Relaxed structures: R-3c LaAlO3(01-12) on Pm-3m Sr3BiN(100)

2 cells of LaAlO3(01-12) on 2 of Sr3BiN(100), with [01-1-1] along [001]; the film is strained by −2.4% and −2.6% in the plane and +2.1% along its normal. The learned potential PET-MAD placed the film on the substrate, for up to three pairs of terminations. DFT then relaxed up to 6 Å on each side of the interface, with the rest of the substrate held and the rest of the film rigid, and the same atoms of each slab alone.

The interface (20 Al, 10 Bi, 20 La, 10 N, 60 O and 30 Sr atoms), relaxed in r2SCAN+rVV10:
150
Lattice="0 5.2091 0 -10.4183 0 0 0 0 60.48" pbc="T T F"
Sr -3.163 0.001 7.352
N -2.515 2.593 7.441
Sr -0.294 2.605 7.471
Bi -10.411 5.207 9.797
Sr -2.956 2.603 9.878
Sr -7.599 2.603 9.962
Bi -5.247 5.207 10.123
N -7.813 2.603 12.417
Sr -0.031 2.604 12.383
Sr -7.842 0 12.49
Sr -2.582 0 12.481
Sr -5.191 2.604 12.612
N -2.599 2.602 12.552
Bi -5.209 0 15.1
Bi 0 0 15.1
Sr -7.814 2.605 15.1
Sr -2.605 2.605 15.1
Sr -7.814 0 17.705
Sr -2.605 0 17.705
N -7.814 2.605 17.705
Sr -5.209 2.605 17.705
N -2.605 2.605 17.705
Sr 0 2.605 17.705
Bi -5.209 0 20.309
Bi 0 0 20.309
Sr -7.814 2.605 20.309
Sr -2.605 2.605 20.309
Sr -7.814 0 22.914
Sr -2.605 0 22.914
N -7.814 2.605 22.914
Sr -5.209 2.605 22.914
N -2.605 2.605 22.914
Sr 0 2.605 22.914
Bi -5.209 0 25.518
Bi 0 0 25.518
Sr -7.814 2.605 25.518
Sr -2.605 2.605 25.518
Sr -2.586 0.001 28.056
Sr -10.376 2.605 28.078
N -7.815 2.605 28.147
N -2.611 2.605 28.115
Sr -7.789 0.001 28.206
Sr -5.261 2.606 28.181
Bi -0.033 0 30.534
Sr -2.6 2.605 30.512
Bi -5.078 0.003 30.68
Sr -8.067 2.606 30.873
N -8.373 2.605 33.512
La -8.408 0.011 33.836
O -0.925 0.016 33.827
Sr -5.91 2.617 33.799
Sr -0.452 2.618 33.753
O -6.03 5.204 33.847
La -3.236 0.005 33.977
O -4.539 1.357 35.56
Al -8.463 2.607 35.6
O -4.476 3.927 35.592
Al -5.881 0.005 35.682
Al -0.671 0.001 35.672
O -9.81 1.333 35.686
O -9.735 3.956 35.678
O -2.058 1.277 35.801
O -1.979 3.834 35.756
O -7.21 1.278 35.863
O -7.145 3.873 35.875
Al -3.284 2.602 35.967
La -8.491 0.002 37.617
O -5.723 0.013 37.642
La -0.602 2.602 37.635
O -8.587 2.591 37.698
La -5.974 2.611 37.674
O -3.4 2.599 37.736
O -0.621 5.196 37.653
La -3.259 0.002 37.751
O -7.093 1.384 39.544
O -1.889 1.385 39.54
O -7.267 3.99 39.511
O -2.069 3.993 39.547
Al -8.492 2.599 39.607
Al -3.28 2.6 39.634
Al -5.884 5.201 39.606
Al -0.67 5.2 39.61
O -9.71 1.211 39.698
O -4.501 1.211 39.698
O -9.877 3.813 39.675
O -4.668 3.813 39.675
O -8.396 2.609 41.543
La -5.877 2.59 41.542
O -3.187 2.609 41.543
La -0.668 2.59 41.542
La -8.499 5.197 41.545
O -5.979 5.177 41.542
La -3.289 5.197 41.545
O -0.77 5.177 41.542
O -9.875 1.366 43.386
O -4.665 1.366 43.386
O -9.708 3.973 43.41
O -4.498 3.973 43.41
O -7.273 1.199 43.535
O -2.063 1.199 43.535
Al -8.49 2.586 43.473
Al -3.281 2.586 43.473
Al -5.886 5.191 43.473
Al -0.676 5.191 43.473
O -7.106 3.806 43.558
O -1.896 3.806 43.558
O -8.583 2.562 45.403
La -5.894 2.583 45.405
O -3.374 2.562 45.403
La -0.685 2.583 45.405
La -8.482 5.184 45.402
O -5.792 5.204 45.403
La -3.272 5.184 45.402
O -0.583 5.204 45.403
O -7.27 3.961 47.246
O -2.061 3.961 47.246
O -7.103 1.358 47.27
O -1.894 1.358 47.27
Al -8.49 2.576 47.333
Al -3.281 2.576 47.333
Al -5.885 5.181 47.333
Al -0.676 5.181 47.333
O -9.71 1.191 47.418
O -4.501 1.191 47.418
O -9.877 3.793 47.395
O -4.668 3.793 47.395
O -8.376 2.586 49.203
O -3.167 2.586 49.203
La -8.493 5.178 49.229
La -3.284 5.178 49.229
La -5.859 2.57 49.33
La -0.65 2.57 49.33
O -5.989 5.165 49.297
O -0.78 5.165 49.297
Al -8.463 2.572 50.994
Al -3.254 2.572 50.994
O -9.762 1.292 51.108
O -4.553 1.292 51.108
O -9.713 3.904 51.11
O -4.504 3.904 51.11
O -7.291 1.227 51.293
O -2.082 1.227 51.293
O -7.238 3.852 51.323
O -2.029 3.852 51.323
Al -5.926 5.173 51.346
Al -0.716 5.173 51.346
La -8.67 5.177 52.89
La -3.461 5.177 52.89
O -5.586 5.187 53.172
O -0.377 5.187 53.172

The strained slab of R-3c LaAlO3(01-12) alone (20 Al, 20 La and 60 O atoms), relaxed in r2SCAN+rVV10:
100
Lattice="0 5.2091 0 -10.4183 0 0 0 0 33.6" pbc="T T F"
O -6.202 5.206 7.085
O -0.992 5.208 7.085
La -8.356 0.005 7.378
La -3.146 0.005 7.379
Al -5.857 0.007 8.903
Al -0.648 0.007 8.904
O -9.724 1.316 8.926
O -4.514 1.316 8.924
O -9.695 3.938 8.95
O -4.486 3.939 8.949
O -7.246 1.295 9.159
O -2.036 1.294 9.16
O -7.22 3.896 9.164
O -2.011 3.896 9.163
Al -8.509 2.608 9.265
Al -3.3 2.608 9.264
La -5.908 2.615 10.931
La -0.699 2.614 10.93
La -8.485 0.007 11.03
O -5.768 0.01 10.958
La -3.276 0.007 11.03
O -0.559 0.009 10.958
O -8.614 2.596 11.056
O -3.405 2.596 11.056
O -7.272 3.994 12.847
O -2.063 3.994 12.847
O -7.096 1.392 12.854
O -1.887 1.392 12.854
Al -5.881 5.207 12.919
Al -0.672 5.207 12.919
O -9.71 1.217 13.021
O -4.501 1.217 13.021
Al -8.493 2.604 12.955
Al -3.284 2.604 12.955
O -9.877 3.819 12.998
O -4.668 3.819 12.998
O -8.397 2.615 14.866
La -5.877 2.595 14.865
O -3.188 2.615 14.866
La -0.668 2.595 14.865
La -8.499 5.203 14.868
O -5.979 5.182 14.866
La -3.29 5.203 14.868
O -0.77 5.182 14.866
O -9.875 1.372 16.709
O -4.666 1.372 16.709
O -9.708 3.979 16.734
O -4.499 3.979 16.734
Al -8.49 2.591 16.796
Al -3.281 2.591 16.796
Al -5.886 5.196 16.796
Al -0.677 5.196 16.796
O -7.273 1.204 16.858
O -2.064 1.204 16.858
O -7.106 3.811 16.881
O -1.897 3.811 16.881
O -5.792 0 18.726
O -0.583 0 18.726
O -8.584 2.568 18.726
La -5.894 2.588 18.728
O -3.374 2.568 18.726
La -0.685 2.588 18.728
La -8.482 5.19 18.725
La -3.272 5.19 18.725
O -7.103 1.364 20.594
O -1.894 1.364 20.594
O -7.27 3.966 20.569
O -2.061 3.966 20.569
O -9.71 1.197 20.741
O -4.501 1.197 20.741
Al -8.49 2.582 20.656
Al -3.281 2.582 20.656
O -9.877 3.799 20.718
O -4.668 3.799 20.718
Al -5.886 5.186 20.656
Al -0.676 5.186 20.656
O -8.376 2.591 22.527
O -3.167 2.591 22.527
La -8.493 5.183 22.552
O -5.99 5.171 22.621
La -3.284 5.183 22.552
O -0.781 5.171 22.621
La -5.86 2.575 22.653
La -0.65 2.575 22.653
Al -8.463 2.578 24.317
Al -3.254 2.578 24.317
O -9.762 1.297 24.431
O -4.553 1.297 24.431
O -9.714 3.909 24.433
O -4.505 3.909 24.433
O -7.292 1.232 24.616
O -2.082 1.232 24.616
O -7.238 3.858 24.647
O -2.029 3.858 24.647
Al -5.926 5.178 24.67
Al -0.717 5.178 24.67
La -8.67 5.182 26.213
La -3.461 5.182 26.213
O -5.586 5.192 26.495
O -0.377 5.192 26.495
